Relaxed structures: amorphous SiO2/HfO2 with an oxide layer of 50% Pr and 50% Sr

Each slab has the added oxide between SiO2 below and HfO2 above. Learned potentials melted, quenched and relaxed it. DFT then relaxed only its middle, for up to 12 steps.

A slab (Hf24O106Pr4Si24Sr4), relaxed in r2SCAN:
162
Lattice="10.5 0 0 0 10.5 0 0 0 29" pbc="T T F"
O 2.17 0.05 5.118
O 4.675 0.869 5.143
O 9.89 1.242 5.077
O 7.197 1.579 5.32
O 4.207 8.718 5.48
O 5.341 3.475 5.598
Si 3.661 10.243 5.748
Si 0.76 0.581 5.771
Si 5.706 1.906 5.863
O 4.379 6.017 5.857
O 2.787 3.875 5.96
Si 8.631 1.666 6.071
Si 4.265 4.461 6.312
Si 4.683 7.5 6.47
O 0.191 9.733 6.477
O 0.354 4.46 6.628
O 1.183 1.843 6.696
O 8.65 3.185 6.66
O 6.298 7.531 6.732
Si 1.56 3.396 6.907
O 8.454 5.859 7.035
O 8.646 0.603 7.313
Si 9.352 4.511 7.263
O 3.704 10.429 7.373
O 5.608 1.663 7.48
Si 7.62 7.162 7.619
O 8.622 8.437 7.616
Si 9.533 9.768 7.62
O 3.813 7.754 7.826
O 4.452 4.374 7.936
Si 4.726 0.668 8.403
O 2.054 3.38 8.452
O 9.582 4.357 8.86
O 6.926 6.926 9.024
O 3.669 1.652 9.076
Si 3.25 4.272 9.07
O 10.246 10.062 9.069
O 2.913 5.798 9.441
Si 3.724 7.235 9.389
O 5.454 10.479 9.681
O 2.733 8.285 10.093
O 1.333 1.419 10.367
Si 2.863 1.896 10.419
Si 9.158 4.588 10.394
O 4.974 7.004 10.399
Si 0.248 0.18 10.484
Si 6.633 6.378 10.542
O 3.238 3.516 10.565
O 8.29 5.898 10.616
O 8.252 3.353 10.947
O 6.005 4.824 10.891
Si 5.289 0.66 11.185
O 5.954 2.155 11.221
O 10.496 4.755 11.296
O 9.574 0.752 11.419
O 0.962 9.537 11.38
O 3.679 1.012 11.525
Si 6.767 3.522 11.559
Si 2.057 8.369 11.57
O 1.352 6.914 11.906
O 6.874 7.219 11.995
Sr 3.645 5.163 12.401
O 8.734 9.067 12.37
O 5.828 10.312 12.393
Si 0.304 5.811 12.49
O 3.086 8.695 12.728
Si 9.189 0.073 12.876
Si 8.221 7.657 12.88
O 9.42 6.511 13.035
O 6.687 3.749 13.172
O 8.057 0.966 13.603
O 1.098 4.988 13.623
O 3.041 3.182 13.725
Pr 5.16 8.479 13.765
Sr 2.148 0.69 13.857
O 10.373 10.475 13.944
Pr 5.971 1.58 14.223
O 4.816 6.177 14.287
O 7.526 7.707 14.334
Si 1.864 3.845 14.645
Pr 6.991 5.487 14.762
O 4.464 10.454 14.86
O 0.855 2.735 15.197
Sr 9.364 1.312 15.736
O 2.528 4.875 15.734
O 3.008 7.899 15.776
O 2.106 0.08 16.195
O 6.896 1.259 16.247
Hf 3.961 6.157 16.243
O 5.482 8.131 16.325
O 5.714 4.878 16.401
Hf 3.773 9.575 16.531
Sr 0.892 8.208 17.208
O 9.976 10.218 17.755
Pr 1.295 1.304 18.003
O 7.653 3.201 17.992
O 10.214 6.24 17.987
O 7.478 6.494 17.971
O 5.312 10.15 18.041
O 10.317 3.185 18.066
O 2.479 3.305 18.091
O 2.457 6.361 18.066
Hf 6.432 1.52 18.158
O 5.117 3.03 18.216
O 4.938 6.418 18.17
Hf 6.194 8.067 18.212
Hf 6.399 4.745 18.416
O 2.808 9.319 18.422
Hf 1.129 4.783 18.514
O 7.833 8.592 19.285
O 7.935 1.138 19.418
Hf 9.013 6.585 19.511
Hf 9.031 3.043 19.581
Hf 9.263 10.041 19.606
Hf 3.706 3.045 19.666
Hf 3.674 6.369 19.723
Hf 4.029 10.186 19.728
O 2.755 1.247 19.761
O 7.88 4.838 19.866
O 4.961 8.234 20.021
O 5.255 1.317 20.117
O 10.379 1.3 20.113
O 2.518 4.776 20.108
O 5.082 4.837 20.097
O 10.375 4.801 20.133
O 10.32 8.265 20.075
O 3.96 3.045 21.776
O 9.211 3.038 21.772
O 9.205 6.548 21.773
O 3.953 6.554 21.78
O 9.201 10.049 21.77
O 3.951 10.052 21.777
O 1.238 3.046 21.964
O 6.488 3.047 21.964
O 1.231 6.548 21.971
O 6.48 6.549 21.974
O 1.229 10.049 21.971
O 6.479 10.048 21.972
Hf 0.117 1.298 22.256
Hf 5.366 1.299 22.259
Hf 0.122 4.794 22.255
Hf 5.371 4.796 22.26
Hf 0.116 8.299 22.257
Hf 5.364 8.3 22.265
Hf 2.704 3.046 23.358
Hf 7.955 3.043 23.355
Hf 2.702 6.548 23.362
Hf 7.955 6.546 23.357
Hf 2.7 10.05 23.361
Hf 7.952 10.047 23.357
O 3.995 1.299 23.733
O 9.245 1.293 23.73
O 3.998 4.797 23.729
O 9.249 4.793 23.723
O 3.993 8.304 23.737
O 9.245 8.298 23.727
O 1.552 1.302 23.786
O 6.805 1.3 23.785
O 1.558 4.796 23.784
O 6.81 4.795 23.785
O 1.553 8.299 23.784
O 6.805 8.298 23.787

A slab (Hf24O106Pr4Si24Sr4), relaxed in r2SCAN:
162
Lattice="10.5 0 0 0 10.5 0 0 0 29" pbc="T T F"
O 2.688 8.373 5.083
O 5.634 8.903 5.122
O 8.114 7.74 5.18
O 8.917 5.226 5.415
O 0.233 7.231 5.404
O 9.83 2.774 5.627
O 7.098 3.295 5.831
O 2.514 5.866 5.752
Si 9.237 6.753 5.843
Si 4.132 8.754 5.784
O 1.936 1.716 5.903
Si 1.753 7.309 5.93
Si 7.04 8.724 5.926
O 4.581 2.198 6.092
Si 8.638 3.799 6.128
O 4.945 4.82 6.073
O 7.721 10.191 6.146
O 3.812 10.216 6.392
O 10.269 0.332 6.499
Si 0.407 1.832 6.454
Si 5.612 3.394 6.496
Si 3.354 1.25 6.604
Si 3.883 5.871 6.648
O 4.424 7.41 6.673
Si 8.854 0.055 7.258
O 6.888 8.104 7.448
O 9.16 6.843 7.466
O 1.863 7.658 7.55
O 8.757 3.938 7.755
O 0.353 2.418 7.993
O 8.46 1.379 8.108
O 5.71 3.415 8.101
O 3.043 1.366 8.172
O 3.432 5.638 8.203
Si 8.254 7.881 8.32
O 9.001 9.326 8.303
Si 9.342 2.672 8.586
Si 2.546 6.866 8.828
Si 5.731 3.407 9.68
O 7.721 7.237 9.696
O 3.609 7.855 9.651
Si 3.312 1.497 9.758
O 1.376 6.351 9.825
O 6.413 4.869 10.019
O 4.151 0.069 10.143
O 4.254 2.86 10.108
O 9.272 5.298 10.103
O 9.227 2.578 10.212
O 6.661 2.301 10.359
Si 7.707 5.789 10.448
Si 4.26 9.012 10.69
O 2.131 1.553 10.786
Si 0.064 6.056 10.762
Si 8.019 1.907 11.115
O 5.888 8.943 11.119
O 7.986 0.287 11.178
O 10.035 7.49 11.354
O 0.6 5.197 12.003
O 7.651 5.802 12.045
Si 6.939 9.858 12.037
O 3.453 8.798 12.056
Sr 3.292 0.713 12.58
O 8.056 2.562 12.604
Sr 2.631 6.495 12.599
O 8.016 8.734 12.705
Si 9.509 8.018 12.814
O 6.13 0.263 13.114
Pr 9.25 4.462 13.223
O 0.204 9.038 13.264
O 9.437 6.827 13.936
Sr 6.59 6.903 13.884
O 4.294 5.758 14.208
Si 1.228 8.998 14.549
O 2.096 10.345 14.494
Pr 6.625 2.336 14.638
O 4.202 2.892 14.666
O 2.154 7.662 14.656
O 2.068 4.735 14.918
Si 3.647 4.429 15.039
O 7.182 4.721 14.964
O 9.881 3.857 15.438
O 8.904 1.353 15.52
O 0.235 8.867 15.841
O 7.848 8.871 15.862
Pr 3.59 0.681 15.991
Pr 0.114 6.112 16.064
Hf 3.679 6.988 16.103
O 4.344 8.965 16.119
O 5.838 6.984 16.191
Si 9.842 2.514 16.297
O 5.959 0.63 16.432
Hf 9.266 10.072 16.445
O 4.192 4.869 16.547
O 0.78 1.81 16.584
Hf 6.707 5.281 16.941
O 6.419 3.26 17.02
O 1.98 6.649 17.15
Hf 6.208 8.926 17.056
O 8.626 5.767 17.424
O 8.972 2.598 17.726
O 2.749 0.258 17.974
O 7.827 10.338 17.982
Hf 6.778 1.663 18.061
O 3.992 7.213 18.232
O 10.39 10.302 18.22
O 6.949 7.449 18.418
Hf 1.194 1.486 18.614
O 0.779 3.524 18.746
O 0.07 7.209 18.81
O 5.123 1.568 19.042
O 5.768 5.326 19.011
O 5.382 9.251 19.041
Sr 3.915 3.764 19.086
Hf 2.049 7.096 19.118
Hf 8.735 6.865 19.279
Hf 3.929 0.011 19.612
Hf 9.525 3.367 19.603
Hf 5.302 7.11 19.632
Hf 9.037 0.029 19.668
O 7.883 1.771 19.944
O 10.383 1.556 20.096
O 2.655 1.654 20.072
O 8.43 5.08 20.075
O 2.641 5.516 20.069
O 8.321 8.719 20.149
O 2.733 8.784 20.071
O 4.06 3.497 21.716
O 9.311 3.489 21.718
O 4.066 6.989 21.716
O 9.315 6.992 21.715
O 4.065 10.487 21.718
O 9.314 10.489 21.718
O 1.535 3.49 21.913
O 6.785 3.49 21.912
O 1.541 6.992 21.907
O 6.79 6.991 21.915
O 1.538 10.491 21.913
O 6.788 10.489 21.909
Hf 2.651 1.741 22.202
Hf 7.902 1.74 22.202
Hf 2.654 5.241 22.2
Hf 7.902 5.24 22.201
Hf 2.657 8.741 22.202
Hf 7.907 8.74 22.203
Hf 0.065 3.489 23.302
Hf 5.314 3.49 23.299
Hf 0.072 6.99 23.297
Hf 5.319 6.99 23.302
Hf 0.069 10.488 23.301
Hf 5.322 10.489 23.3
O 1.215 1.739 23.729
O 4.025 1.746 23.671
O 6.465 1.739 23.725
O 9.274 1.741 23.675
O 1.215 5.241 23.723
O 4.022 5.243 23.676
O 6.464 5.239 23.726
O 9.275 5.243 23.672
O 1.222 8.739 23.724
O 4.03 8.739 23.676
O 6.471 8.742 23.727
O 9.281 8.742 23.675

A slab (Hf24O106Pr4Si24Sr4), relaxed in r2SCAN:
162
Lattice="10.5 0 0 0 10.5 0 0 0 29" pbc="T T F"
O 8.064 9.692 5.051
O 6.904 7.275 5.292
O 8.141 2.042 5.492
O 1.685 6.778 5.562
O 9.667 7.594 5.567
O 1.143 9.414 5.556
O 4.306 6.373 5.689
Si 8.178 8.204 5.756
O 1.596 1.596 5.87
O 2.412 4.269 5.93
Si 8.206 0.493 6.046
Si 0.683 7.931 6.09
O 10.346 3.455 6.245
Si 2.838 5.842 6.216
Si 5.647 7.048 6.345
Si 0.858 0.258 6.438
Si 1.409 3.101 6.503
O 9.749 0.4 6.56
Si 8.802 3.103 6.569
O 8.108 4.556 6.744
O 6.993 0.261 7.141
O 5.395 8.51 7.074
O 7.948 8.412 7.377
O 6.148 6.028 7.493
O 0.767 7.976 7.72
O 2.857 6.079 7.81
Si 6.639 9.309 7.809
O 8.52 2.298 7.966
O 1.36 10.481 7.961
O 1.627 2.932 8.09
Si 7.375 5.182 8.061
Si 0.899 9.18 8.811
O 6.852 3.969 8.995
O 4.033 2.466 9.112
O 8.355 5.979 9.105
Si 7.783 2.652 9.37
Si 2.493 2.878 9.407
Si 3.138 5.786 9.367
O 6.977 9.34 9.415
O 9.825 9.34 9.435
O 4.703 5.467 9.633
O 6.547 1.59 9.654
O 2.403 4.396 10.001
O 1.805 9.246 10.133
Si 5.14 2.084 10.226
O 2.496 6.884 10.289
Si 8.417 9.251 10.301
O 1.936 1.809 10.467
O 8.662 2.777 10.651
Si 8.199 6.174 10.712
O 8.374 7.749 11.021
O 4.643 0.813 11.103
Si 5.269 5.015 11.096
O 5.36 3.361 11.246
O 6.74 5.71 11.295
O 9.342 5.421 11.63
O 8.363 10.173 11.617
Si 1.631 9.229 11.735
Si 1.597 1.561 12.005
O 0.856 0.131 12.173
O 4.244 5.601 12.173
Pr 1.855 5.878 12.17
O 3.197 9.371 12.325
Si 4.064 0.273 12.502
Sr 7.591 1.844 12.535
O 0.823 2.881 12.49
O 0.898 8.038 12.498
O 2.94 1.387 12.965
Si 9.079 5.128 13.242
Sr 4.966 7.62 13.466
O 5.248 10.448 13.504
Pr 8.9 8.891 13.745
O 8.201 3.917 13.757
O 0.148 4.925 13.829
O 8.588 6.52 13.881
Si 0.949 3.52 13.984
O 2.545 3.963 14.122
O 2.832 6.483 14.333
O 7.861 0.615 14.849
O 5.148 5.407 14.775
O 6.859 8.423 14.796
Si 3.555 5.14 14.909
O 0.492 2.422 15.021
Hf 6.075 10.255 15.418
O 10.088 8.657 15.649
Pr 7.255 5.89 15.706
Sr 1.99 8.197 15.757
O 5.003 1.475 15.943
Sr 2.633 2.075 16.029
O 4.431 9.048 16.01
O 3.362 4.59 16.411
Pr 9.154 1.985 16.47
O 8.539 4.241 16.857
O 1.185 9.913 17.419
O 8.637 6.934 17.5
O 0.581 3.591 17.625
O 5.952 6.792 17.649
O 0.736 6.86 17.61
O 6.271 10.345 17.597
O 8.939 10.438 17.61
O 5.915 3.609 17.725
O 3.443 7.03 17.67
Hf 9.918 8.708 17.666
Hf 5.032 1.672 17.924
Hf 4.526 5.227 18.03
Hf 9.91 5.277 17.971
Hf 4.623 8.717 18.039
O 3.712 0.166 18.254
O 3.386 2.763 18.289
O 8.376 2.001 18.831
Hf 7.597 0.019 19.155
Hf 1.78 3.464 19.224
Hf 2.026 6.952 19.217
Hf 7.316 7.007 19.208
Hf 1.943 10.281 19.207
Hf 7.258 3.575 19.265
O 8.479 8.685 19.337
O 3.094 5.162 19.384
O 8.462 5.199 19.419
O 3.18 8.624 19.518
O 5.957 8.641 19.639
O 0.636 8.654 19.636
O 1.032 1.613 19.671
O 6.034 1.664 19.702
O 0.609 5.226 19.701
O 5.872 5.243 19.724
O 1.863 3.434 21.345
O 1.867 6.929 21.345
O 1.863 10.427 21.345
O 7.118 3.43 21.354
O 7.118 6.924 21.35
O 7.112 10.433 21.352
O 4.588 3.43 21.539
O 9.839 3.434 21.549
O 4.591 6.93 21.547
O 9.839 6.933 21.542
O 4.587 10.432 21.547
O 9.833 10.43 21.537
Hf 0.448 1.68 21.825
Hf 5.703 1.682 21.836
Hf 0.454 5.184 21.831
Hf 5.705 5.179 21.833
Hf 0.452 8.683 21.827
Hf 5.701 8.681 21.833
Hf 3.115 3.429 22.929
Hf 8.366 3.431 22.94
Hf 3.115 6.929 22.933
Hf 8.368 6.93 22.935
Hf 3.112 10.43 22.932
Hf 8.366 10.429 22.934
O 1.816 1.68 23.298
O 7.069 1.684 23.312
O 1.817 5.185 23.308
O 7.069 5.18 23.311
O 1.82 8.682 23.302
O 7.072 8.68 23.303
O 4.257 1.684 23.357
O 9.511 1.676 23.353
O 4.259 5.176 23.352
O 9.513 5.185 23.358
O 4.261 8.679 23.358
O 9.514 8.682 23.355

A slab (Hf24O106Pr4Si24Sr4), relaxed in r2SCAN:
162
Lattice="10.5 0 0 0 10.5 0 0 0 30" pbc="T T F"
O 3.106 8.949 5.497
O 0.48 10.253 5.527
O 5.95 8.423 5.649
O 4.925 0.256 5.978
O 8.492 9.428 6.085
O 8.967 1.576 6.227
Si 4.584 9.181 6.175
Si 1.683 9.349 6.221
O 7.892 6.78 6.324
Si 9.61 0.079 6.405
Si 7.364 8.308 6.493
O 0.907 7.991 6.614
O 6.48 2.259 6.741
O 8.209 4.13 6.917
O 10.202 5.732 7.036
Si 8.014 2.541 7.149
Si 5.309 1.259 7.182
Si 8.597 5.654 7.268
O 2.145 10.183 7.532
O 3.987 2.076 7.551
Si 0.682 6.831 7.692
O 4.511 8.769 7.77
O 10.131 0.107 7.962
O 2.105 6.207 8.064
O 7.072 8.589 8.076
O 5.833 0.377 8.445
Si 1.116 0.447 8.526
O 1.533 2.036 8.511
O 8.243 2.182 8.721
Si 3.064 2.583 8.749
Si 5.747 9.278 8.715
O 3.358 4.165 8.816
O 8.265 6.064 8.817
O 0.012 7.313 9.097
Si 2.675 5.5 9.384
O 9.515 4.024 9.896
Si 9.119 6.971 9.886
O 3.752 6.476 10.018
O 1.315 10.354 10.019
O 3.917 2.193 10.139
Si 8.204 3.04 10.06
O 6.617 3.49 10.069
O 5.372 8.643 10.172
O 1.481 5.04 10.418
O 8.33 8.169 10.618
Si 5.346 2.735 10.803
Si 10.47 4.816 10.95
Si 4.682 7.367 11.002
O 9.699 6.199 11.199
O 5.976 1.353 11.334
O 8.621 2.233 11.392
O 9.617 10.196 11.443
Si 0.694 0.033 11.513
O 5.918 6.369 11.485
O 0.748 1.673 11.776
Si 8.559 9.095 11.935
O 4.974 3.808 11.966
Si 9.911 2.45 12.35
O 3.866 7.76 12.314
O 10.445 4.012 12.365
O 7.112 9.679 12.373
Si 5.939 5.072 12.519
Si 6.06 0.408 12.627
O 1.459 9.894 12.752
O 7.433 4.608 12.859
O 4.657 10.274 13.023
O 9.172 8.475 13.301
Sr 2.927 1.306 13.374
O 9.555 2.044 13.816
O 6.569 1.307 13.893
O 5.195 5.562 13.85
Pr 5.321 8.027 14.105
Sr 1.694 7.96 14.345
Pr 8.522 4.87 14.851
O 10.056 6.69 14.917
Si 9.013 7.935 14.862
O 7.515 7.354 15.107
Si 5.907 0.972 15.36
O 4.559 1.899 15.538
O 1.908 1.065 15.574
O 3.729 7.165 15.615
O 5.579 9.908 15.558
Pr 10.137 1.001 15.66
Sr 4.561 4.529 15.777
O 9.393 9.151 15.909
O 9.417 3.141 16.225
O 7.066 1.336 16.432
O 6.814 4.277 16.724
O 1.77 8.571 16.902
Hf 3.191 1.462 17.139
Sr 7.053 9.191 17.293
O 2.983 3.371 17.378
Hf 8.055 2.715 17.524
Hf 3.309 7.527 17.532
O 4.694 5.838 17.966
O 9.183 0.982 18.069
O 4.778 8.755 18.186
Pr 0.183 9.391 18.33
O 1.697 0.79 18.426
O 2.08 6.009 18.421
O 7.557 7.034 18.4
O 4.728 1.053 18.462
O 8.619 4.511 18.48
Hf 6.607 5.319 18.532
Hf 3.444 4.506 19.055
O 5.339 3.812 19.409
O 8.393 9.413 19.37
O 7.535 2.485 19.639
O 10.299 7.728 19.83
O 2.868 8.154 19.869
Hf 8.572 0.762 20.081
O 10.273 2.582 20.139
O 3.092 2.77 20.136
Hf 4.65 9.123 20.112
Hf 5.11 1.909 20.166
Hf 8.14 7.564 20.244
Hf 1.486 1.566 20.266
Hf 8.915 4.045 20.332
Hf 1.486 6.71 20.254
O 7.291 5.448 20.573
O 6.322 8.183 20.572
O 10.459 0.109 20.706
O 6.536 0.383 20.705
O 3.498 0.271 20.755
O 10.362 5.336 20.786
O 3.061 5.44 20.775
O 1.537 1.554 22.372
O 5.038 1.554 22.375
O 8.538 1.555 22.375
O 1.539 6.806 22.381
O 5.038 6.802 22.378
O 8.541 6.806 22.378
O 1.541 4.279 22.57
O 5.04 4.276 22.572
O 8.541 4.279 22.575
O 1.541 9.527 22.573
O 5.041 9.525 22.57
O 8.539 9.527 22.572
Hf 3.292 0.14 22.855
Hf 6.791 0.142 22.858
Hf 10.289 0.142 22.856
Hf 3.291 5.393 22.86
Hf 6.791 5.391 22.86
Hf 10.29 5.394 22.863
Hf 1.54 2.804 23.957
Hf 5.04 2.804 23.961
Hf 8.54 2.804 23.961
Hf 1.539 8.056 23.965
Hf 5.04 8.055 23.962
Hf 8.539 8.055 23.962
O 3.29 1.508 24.326
O 6.791 1.508 24.332
O 10.29 1.509 24.328
O 3.292 6.759 24.334
O 6.79 6.759 24.331
O 10.289 6.76 24.336
O 3.29 3.95 24.385
O 6.789 3.949 24.387
O 10.293 3.949 24.385
O 3.291 9.201 24.386
O 6.788 9.2 24.386
O 10.289 9.203 24.385

A slab (Hf24O106Pr4Si24Sr4), relaxed in r2SCAN:
162
Lattice="10.5 0 0 0 10.5 0 0 0 29" pbc="T T F"
O 5.563 3.87 5.138
O 8.309 4.967 5.152
O 2.836 3.386 5.372
O 0.028 6.51 5.411
O 0.514 9.245 5.527
O 0.252 3.848 5.635
O 1.137 1.319 5.829
Si 7.028 4.199 5.839
Si 9.777 5.136 5.874
O 6.629 0.207 6.032
O 7.637 2.713 6.048
Si 4.324 3.213 6.014
O 9.182 0.542 6.051
O 4.456 1.588 6.142
Si 1.472 2.885 6.108
Si 0.607 7.782 6.241
O 4.326 9.26 6.191
Si 0.201 0.11 6.362
Si 7.81 1.194 6.547
Si 5.103 0.162 6.584
O 2.194 7.564 6.56
O 6.644 5.121 7.135
Si 3.623 8.075 7.13
O 4.559 6.758 7.344
O 4.365 4.037 7.436
O 9.522 5.233 7.461
O 10.154 7.907 7.565
O 1.792 2.909 7.7
Si 5.218 5.362 7.903
O 0.399 10.289 7.984
O 7.838 1.337 8.149
O 5.194 0.178 8.192
O 3.38 8.829 8.556
Si 10.381 8.952 8.797
Si 8.896 5.173 8.925
O 1.856 5.299 9.063
Si 1.968 3.617 9.198
O 8.293 3.67 9.303
O 7.777 6.261 9.309
Si 4.264 9.99 9.308
Si 7.509 2.205 9.451
O 5.421 5.419 9.516
O 9.061 9.416 9.597
O 3.476 3.336 9.741
O 0.847 7.946 9.692
O 5.932 2.349 9.766
O 3.555 0.777 10.014
O 10.043 5.576 10.027
Si 1.021 6.334 10.031
O 0.962 3 10.285
Si 4.41 2.218 10.42
Si 6.657 5.944 10.447
O 5.166 9.326 10.43
O 8.268 1.403 10.648
Si 8.827 10.339 10.94
O 6.335 7.253 11.268
O 1.62 6.327 11.509
Sr 9.554 3.674 11.647
O 7.264 4.948 11.592
Si 6.071 8.772 11.633
O 7.471 9.668 11.657
O 10.139 10.469 11.774
Sr 1.645 1.231 11.95
O 4.418 2.225 11.997
Si 2.025 5.922 13.04
O 5.4 8.947 13.068
O 3.53 5.437 13.213
Si 7.241 4.797 13.296
O 7.177 3.114 13.396
O 0.964 4.711 13.365
O 10.131 2.534 13.564
Pr 6.672 0.521 13.716
O 6.025 5.584 13.922
O 8.696 5.02 13.965
Pr 4.666 3.5 14.111
O 1.848 7.111 14.101
O 2.128 2.447 14.166
Si 0.81 3.36 14.285
O 4.864 1.185 14.625
Pr 4.264 7.421 14.666
O 8.623 1.114 15.063
Hf 8.606 3.117 15.205
O 7.562 9.396 15.228
Sr 10.301 6.773 15.509
O 0.084 3.821 15.697
O 3.271 9.141 15.729
O 10.249 9.349 15.752
Si 8.874 10.171 15.786
Pr 3.002 0.982 15.905
O 6.82 3.622 15.884
O 3.779 3.246 16.175
O 4.761 7.445 17.224
O 8.779 2.615 17.373
O 8.77 10.441 17.448
O 8.941 7.708 17.516
Sr 6.734 8.904 17.471
O 8.74 5.098 17.609
O 1.508 7.745 17.551
O 4.745 10.444 17.554
O 1.58 2.503 17.653
O 1.587 5.097 17.657
O 1.671 10.331 17.705
Hf 3.309 8.86 17.772
Hf 3.235 3.861 17.931
Hf 7.01 3.927 17.857
O 5.141 4.785 17.865
Hf 10.433 3.759 17.994
Hf 10.442 8.993 17.995
O 6.703 2.217 18.854
Hf 8.571 1.165 19.108
O 3.568 2.25 19.115
Hf 5.116 0.919 19.244
Hf 1.632 1.149 19.219
Hf 1.606 6.446 19.234
Hf 5.089 6.369 19.152
Hf 8.639 6.48 19.18
O 6.808 7.393 19.241
O 10.293 2.303 19.421
O 3.378 7.538 19.376
O 10.397 5.025 19.637
O 10.408 7.603 19.553
O 6.92 10.342 19.623
O 10.319 10.312 19.59
O 3.299 5.041 19.68
O 7.019 4.955 19.662
O 3.334 10.24 19.68
O 1.616 0.93 21.306
O 5.121 0.928 21.305
O 8.619 0.932 21.306
O 1.625 6.181 21.319
O 5.124 6.18 21.319
O 8.627 6.185 21.326
O 1.62 3.654 21.511
O 5.123 3.653 21.508
O 8.622 3.657 21.514
O 1.625 8.901 21.503
O 5.123 8.899 21.504
O 8.623 8.903 21.512
Hf 3.372 4.769 21.8
Hf 6.872 4.771 21.805
Hf 10.373 4.772 21.807
Hf 3.373 10.017 21.786
Hf 6.872 10.017 21.79
Hf 10.374 10.019 21.788
Hf 1.619 2.179 22.894
Hf 5.121 2.179 22.893
Hf 8.62 2.179 22.895
Hf 1.626 7.434 22.901
Hf 5.123 7.433 22.902
Hf 8.626 7.436 22.908
O 3.371 0.886 23.257
O 6.869 0.884 23.262
O 10.368 0.884 23.263
O 3.37 3.327 23.323
O 6.869 3.326 23.327
O 10.37 3.325 23.328
O 3.376 6.137 23.274
O 6.873 6.138 23.28
O 10.381 6.138 23.283
O 3.374 8.582 23.322
O 6.872 8.581 23.323
O 10.377 8.582 23.322

A slab (Hf24O106Pr4Si24Sr4), relaxed in r2SCAN:
162
Lattice="10.5 0 0 0 10.5 0 0 0 29" pbc="T T F"
O 8.124 0.929 5.087
O 7.974 6.078 5.231
O 9.106 3.44 5.287
O 7.489 8.835 5.304
O 5.513 0.102 5.4
O 0.269 1.223 5.359
Si 9.298 1.867 5.725
Si 7.098 10.354 5.749
O 2.879 0.58 5.899
O 4.642 2.486 5.992
Si 8.251 4.642 6.01
O 5.643 7.14 6.024
Si 7.268 7.373 5.984
O 6.774 4.021 6.209
O 4.247 4.987 6.246
O 1.047 9.253 6.164
Si 1.318 0.357 6.279
Si 4.408 0.924 6.284
O 2.831 7.26 6.343
Si 5.257 3.793 6.678
Si 4.265 6.544 6.666
Si 1.547 7.996 7.07
O 9.171 1.807 7.345
O 7.22 0.104 7.361
O 9.016 5.047 7.399
O 0.276 7.023 7.352
O 8.074 7.434 7.418
O 1.049 0.831 7.816
O 4.71 0.629 7.874
Si 9.333 6.546 7.973
O 5.75 8.758 8.177
O 5.366 3.629 8.291
O 4.401 6.579 8.288
Si 6.03 10.327 8.414
Si 10.263 1.562 8.498
O 2.059 8.61 8.477
O 0.203 3.094 8.909
O 2.837 3.448 8.851
Si 5.034 7.712 9.225
Si 4.339 3.647 9.543
O 9.594 6.54 9.553
O 9.6 0.897 9.784
Si 1.492 3.491 9.774
O 6.578 0.084 9.916
O 6.184 7.048 10.11
Si 2.305 8.691 10.064
O 3.845 8.274 10.186
O 1.246 5.02 10.289
O 4.718 4.967 10.386
Si 0.29 6.274 10.628
O 4.697 2.505 10.656
Sr 7.86 2.502 10.733
O 1.956 10.137 10.722
O 1.187 7.658 10.768
O 1.72 2.391 10.921
Si 5.885 5.821 11.144
O 7.382 5.074 11.264
Si 6.788 9.749 11.376
Sr 9.957 9.708 11.523
O 7.895 8.612 11.655
Si 1.94 0.992 11.752
O 9.964 6.01 11.988
O 5.439 9.298 12.005
O 7.565 0.547 12.213
Si 4.319 2.454 12.298
O 3.401 1.115 12.431
Si 8.583 5.208 12.461
O 5.383 6.227 12.572
O 0.716 0.799 12.728
O 8.846 3.658 12.775
O 5.794 2.206 12.988
O 3.682 3.72 12.993
Si 6.763 1.004 13.599
O 8.087 6.05 13.748
Pr 6.351 7.889 13.729
O 6.022 10.283 14.312
Sr 10.166 2.091 14.64
O 7.65 1.73 14.687
Pr 6.955 4.058 14.996
Pr 3.373 4.673 15.094
O 10.192 9.727 15.303
O 5.482 6.055 15.369
Sr 9.869 7.156 15.366
O 1.669 3.307 15.716
O 1.996 6.674 15.689
O 5.054 3.205 16.094
O 8.787 3.639 16.166
O 7.548 7.903 16.224
Pr 5.471 0.475 16.438
O 4.458 8.713 16.392
Si 0.363 10.173 16.67
Hf 5.742 7.299 16.885
O 1.859 9.6 16.906
O 0.354 1.285 17.034
Hf 2.611 7.782 17.114
O 3.695 1.494 17.745
Hf 1.559 2.932 17.653
O 9.718 6.888 17.677
O 6.757 2.046 17.903
O 6.808 4.637 17.937
O 6.939 9.946 17.939
O 4.098 6.635 17.968
O 10.028 9.651 18.005
Hf 8.508 3.342 18.087
O 10.488 4.113 18.14
O 3.187 4.157 18.066
Hf 5.08 3.269 18.222
Hf 8.391 8.383 18.361
O 6.543 7.434 18.739
O 1.696 6.929 18.826
O 8.852 1.732 19.297
Hf 10.389 5.871 19.331
O 1.541 1.811 19.412
Hf 6.872 0.658 19.518
Hf 3.174 5.646 19.518
Hf 10.48 0.491 19.556
Hf 3.401 0.654 19.604
Hf 7.024 5.786 19.655
O 5.082 2.009 19.826
O 8.621 4.504 19.896
O 5.107 4.793 19.933
O 8.718 7.033 19.905
O 8.528 9.789 20.033
O 1.709 9.872 20.027
O 5.033 9.951 19.959
O 1.543 4.695 20.102
O 3.356 0.534 21.664
O 6.856 0.534 21.666
O 10.356 0.527 21.668
O 3.357 5.785 21.669
O 6.856 5.786 21.672
O 10.36 5.777 21.671
O 3.357 3.259 21.865
O 6.86 3.26 21.859
O 10.358 3.251 21.862
O 3.358 8.507 21.866
O 6.856 8.508 21.865
O 10.357 8.501 21.853
Hf 5.108 4.376 22.15
Hf 1.606 9.621 22.146
Hf 8.608 9.623 22.147
Hf 1.607 4.372 22.154
Hf 8.611 4.374 22.153
Hf 5.106 9.624 22.152
Hf 3.356 1.786 23.25
Hf 6.857 1.79 23.249
Hf 10.356 1.783 23.253
Hf 3.356 7.036 23.255
Hf 6.856 7.039 23.256
Hf 10.357 7.038 23.251
O 1.605 0.491 23.618
O 5.104 0.496 23.621
O 8.606 0.493 23.619
O 1.609 5.743 23.625
O 5.105 5.745 23.624
O 8.607 5.745 23.624
O 1.605 2.933 23.682
O 5.109 2.936 23.674
O 8.607 2.935 23.679
O 1.602 8.186 23.677
O 5.107 8.187 23.683
O 8.611 8.188 23.675
